Relaxed surfaces of Ti2BN (Cmcm)

Miller indices refer to the conventional cell with roughly a = 3.1 Å, b = 51.2 Å, c = 3.0 Å. A slab's termination, or an adsorbate's site, needn't be the most stable one. Unless it was free, the lattice is the bulk crystal's, which may come from another functional.

A (010) slab (6 B, 6 N and 12 Ti atoms), relaxed in RPBE:
24
Lattice="3.038 0 0 0 3.16 0 0 0 38.4377" pbc="T T F"
N 0.76 0 7.33
Ti 2.279 1.58 7.48
N 2.279 1.58 9.42
Ti 0.76 0 9.482
Ti 2.279 1.58 11.477
B 0.76 0 12.23
B 2.279 0 13.208
Ti 0.76 1.58 13.955
Ti 2.279 0 15.975
N 0.76 1.58 15.965
Ti 0.76 1.58 17.981
B 2.279 0 18.728
B 0.76 0 19.71
Ti 2.279 1.58 20.457
Ti 0.76 0 22.463
N 2.279 1.58 22.473
Ti 2.279 1.58 24.483
B 0.76 0 25.23
B 2.279 0 26.208
Ti 0.76 1.58 26.961
Ti 2.279 0 28.956
N 0.76 1.58 29.017
Ti 0.76 1.58 30.958
N 2.279 0 31.108

A (010) slab with H added as an adsorbate (24 B, 1 H, 24 N and 48 Ti atoms), relaxed in RPBE with the first 48 atoms held:
97
Lattice="0 6.32 0 -6.0761 -3.16 0 0 0 38.4377" pbc="T T F"
N -5.317 0 6.08
N -2.279 0 6.08
N -5.317 3.16 6.08
N -2.279 3.16 6.08
Ti -3.798 -1.58 6.23
Ti -3.798 1.58 6.23
Ti -0.76 1.58 6.23
Ti -0.76 4.74 6.23
N -3.798 -1.58 8.17
Ti -5.317 0 8.232
Ti -2.279 0 8.232
N -3.798 1.58 8.17
N -0.76 1.58 8.17
Ti -5.317 3.16 8.232
Ti -2.279 3.16 8.232
N -0.76 4.74 8.17
Ti -3.798 -1.58 10.227
Ti -3.798 1.58 10.227
Ti -0.76 1.58 10.227
Ti -0.76 4.74 10.227
B -5.317 0 10.98
B -2.279 0 10.98
B -5.317 3.16 10.98
B -2.279 3.16 10.98
B -3.798 0 11.958
B -0.76 0 11.958
B -3.798 3.16 11.958
B -0.76 3.16 11.958
Ti -5.317 -1.58 12.705
Ti -5.317 1.58 12.705
Ti -2.279 1.58 12.705
Ti -2.279 4.74 12.705
N -5.317 -1.58 14.715
Ti -3.798 0 14.725
Ti -0.76 0 14.725
N -5.317 1.58 14.715
N -2.279 1.58 14.715
Ti -3.798 3.16 14.725
Ti -0.76 3.16 14.725
N -2.279 4.74 14.715
Ti -5.317 -1.58 16.731
Ti -5.317 1.58 16.731
Ti -2.279 1.58 16.731
Ti -2.279 4.74 16.731
B -3.798 0 17.478
B -0.76 0 17.478
B -3.798 3.16 17.478
B -0.76 3.16 17.478
B -5.317 0 18.46
B -2.279 0 18.46
B -5.317 3.16 18.46
B -2.279 3.16 18.46
Ti -3.798 -1.58 19.21
Ti -3.798 1.58 19.21
Ti -0.759 1.58 19.21
Ti -0.759 4.74 19.21
N -3.797 -1.58 21.223
Ti -5.317 0 21.217
Ti -2.279 0 21.215
N -3.798 1.58 21.223
N -0.76 1.58 21.223
Ti -5.317 3.16 21.217
Ti -2.279 3.16 21.215
N -0.759 4.74 21.223
Ti -3.797 -1.58 23.232
Ti -3.797 1.58 23.233
Ti -0.76 1.58 23.232
Ti -0.76 4.74 23.233
B -5.317 0.002 23.977
B -2.279 0 23.984
B -5.317 3.158 23.977
B -2.279 3.16 23.984
B -3.798 -0.001 24.959
B -0.759 0.001 24.959
B -3.798 3.161 24.959
B -0.759 3.159 24.959
Ti -5.317 -1.58 25.697
Ti -5.317 1.58 25.714
Ti -2.281 1.58 25.715
Ti -2.276 4.74 25.715
Ti -3.816 -0.023 27.717
Ti -0.741 0.023 27.717
Ti -0.741 3.137 27.717
Ti -3.816 3.183 27.717
N -5.317 -1.58 27.761
N -5.317 1.58 27.778
N -2.282 1.58 27.777
N -2.275 4.74 27.777
Ti -5.317 1.58 29.727
Ti -2.282 1.58 29.719
Ti -2.275 4.74 29.719
N -3.786 0.02 29.828
N -0.771 -0.02 29.828
N -3.786 3.14 29.828
N -0.771 3.18 29.828
Ti -5.317 -1.58 29.895
H -5.317 -1.58 31.667

A (010) slab with H added as an adsorbate (24 B, 1 H, 24 N and 48 Ti atoms), relaxed in RPBE with the first 48 atoms held:
97
Lattice="0 6.32 0 -6.0761 -3.16 0 0 0 38.4377" pbc="T T F"
N -5.317 0 6.08
N -2.279 0 6.08
N -5.317 3.16 6.08
N -2.279 3.16 6.08
Ti -3.798 -1.58 6.23
Ti -3.798 1.58 6.23
Ti -0.76 1.58 6.23
Ti -0.76 4.74 6.23
N -3.798 -1.58 8.17
Ti -5.317 0 8.232
Ti -2.279 0 8.232
N -3.798 1.58 8.17
N -0.76 1.58 8.17
Ti -5.317 3.16 8.232
Ti -2.279 3.16 8.232
N -0.76 4.74 8.17
Ti -3.798 -1.58 10.227
Ti -3.798 1.58 10.227
Ti -0.76 1.58 10.227
Ti -0.76 4.74 10.227
B -5.317 0 10.98
B -2.279 0 10.98
B -5.317 3.16 10.98
B -2.279 3.16 10.98
B -3.798 0 11.958
B -0.76 0 11.958
B -3.798 3.16 11.958
B -0.76 3.16 11.958
Ti -5.317 -1.58 12.705
Ti -5.317 1.58 12.705
Ti -2.279 1.58 12.705
Ti -2.279 4.74 12.705
N -5.317 -1.58 14.715
Ti -3.798 0 14.725
Ti -0.76 0 14.725
N -5.317 1.58 14.715
N -2.279 1.58 14.715
Ti -3.798 3.16 14.725
Ti -0.76 3.16 14.725
N -2.279 4.74 14.715
Ti -5.317 -1.58 16.731
Ti -5.317 1.58 16.731
Ti -2.279 1.58 16.731
Ti -2.279 4.74 16.731
B -3.798 0 17.478
B -0.76 0 17.478
B -3.798 3.16 17.478
B -0.76 3.16 17.478
B -5.317 0 18.46
B -2.278 0 18.46
B -5.317 3.16 18.46
B -2.279 3.16 18.46
Ti -3.798 -1.58 19.21
Ti -3.798 1.58 19.21
Ti -0.76 1.58 19.21
Ti -0.76 4.74 19.21
N -3.798 -1.58 21.224
Ti -5.316 0 21.217
Ti -2.279 0 21.217
N -3.798 1.58 21.224
N -0.76 1.58 21.222
Ti -5.316 3.16 21.217
Ti -2.279 3.16 21.217
N -0.76 4.74 21.222
Ti -3.798 -1.581 23.231
Ti -3.798 1.581 23.231
Ti -0.76 1.58 23.229
Ti -0.76 4.74 23.229
B -5.317 0 23.978
B -2.278 0 23.978
B -5.316 3.16 23.98
B -2.279 3.16 23.98
B -3.798 0 24.958
B -0.759 0 24.951
B -3.798 3.16 24.974
B -0.76 3.16 24.951
Ti -5.317 -1.58 25.714
Ti -5.317 1.58 25.714
Ti -2.279 1.58 25.714
Ti -2.279 4.74 25.714
Ti -3.798 0 27.692
Ti -0.764 0 27.702
Ti -3.798 3.16 27.659
Ti -0.755 3.16 27.702
N -5.315 -1.578 27.754
N -5.315 1.578 27.754
N -2.28 1.578 27.754
N -2.28 4.742 27.754
Ti -5.37 -1.497 29.691
Ti -5.37 1.497 29.691
Ti -2.225 1.497 29.691
Ti -2.225 4.823 29.691
N -3.798 0 29.882
N -0.755 0 29.882
N -0.764 3.16 29.882
N -3.798 3.16 30.058
H -3.798 3.16 31.09
